Crystal record: BaBe2As2 (I4/mmm)

This crystal was derived from BaBe2P2 (I4/mmm; itself a constructed crystal) by replacing P by As.

Method
Structure relaxed by r2SCAN in the program VASP. Also run on that structure: the hybrid HSE06 (VASP). Relaxed separately: PBEsol (VASP) and the machine-learned potential MACE-MPA-0.

Computing times, on virtual CPUs of a shared Intel Xeon server
Method | k-points | One run
r2SCAN (VASP) | 11×11×11 | not given
r2SCAN (GPAW) | 11×11×11 | 3.2 min on 8 CPUs
PBEsol (VASP) | 11×11×11 | not given
HSE06 (VASP) | 10×10×10 | not given
HSE12 (VASP) | 6×6×6 | not given
MACE-MPA-0 | n/a | under 1 s on 1 CPU
One run is the wall time to compute the 5-atom cell from scratch, at fixed geometry with those k-points, plus any analysis of its bands, orbitals and charges, which differs between methods. HSE06 (VASP) takes its exact exchange from every second k-point along each axis.

Structure
The crystal is tetragonal (I4/mmm). Its primitive cell in POSCAR format:
BaBe2As2
1.0
0 -3.8712 0
-3.8712 0 0
1.9356 -1.9356 -6.6199
Be As Ba
2 2 1
Direct
0.75 0.75 0.5
0.25 0.25 0.5
0.3491 0.6509 0.3017
0.6509 0.3491 0.6983
0 0 0

Be has 4 As at 2.34 Å.

Stability
At 0 K, r2SCAN finds no imaginary vibration at the zone centre.

Properties
Property | Method and value
Band gap (eV) | r2SCAN gives 0.41, HSE06 gives 0.75, PBEsol gives 0.00
Formation energy (eV/atom) | r2SCAN gives −0.783, PBEsol gives −0.653, MACE-MPA-0 gives −0.618
Volume per atom (Å³) | r2SCAN gives 19.84, PBEsol gives 19.15, MACE-MPA-0 gives 20.38
Bulk modulus (GPa) | PBEsol gives 64, MACE-MPA-0 gives 71
Harmonic-mean electron mass (m_e) | r2SCAN gives 0.501
Harmonic-mean hole mass (m_e) | r2SCAN gives 0.19
Shear modulus (GPa) | PBEsol gives 41, MACE-MPA-0 gives 33
Debye temperature from elasticity (K) | PBEsol gives 345, MACE-MPA-0 gives 312
Highest TO phonon at Γ (cm⁻¹) | r2SCAN gives 519, PBEsol gives 510, MACE-MPA-0 gives 544

In r2SCAN the gap is indirect; the valence edge is mainly As p; the conduction edge is mainly Ba d.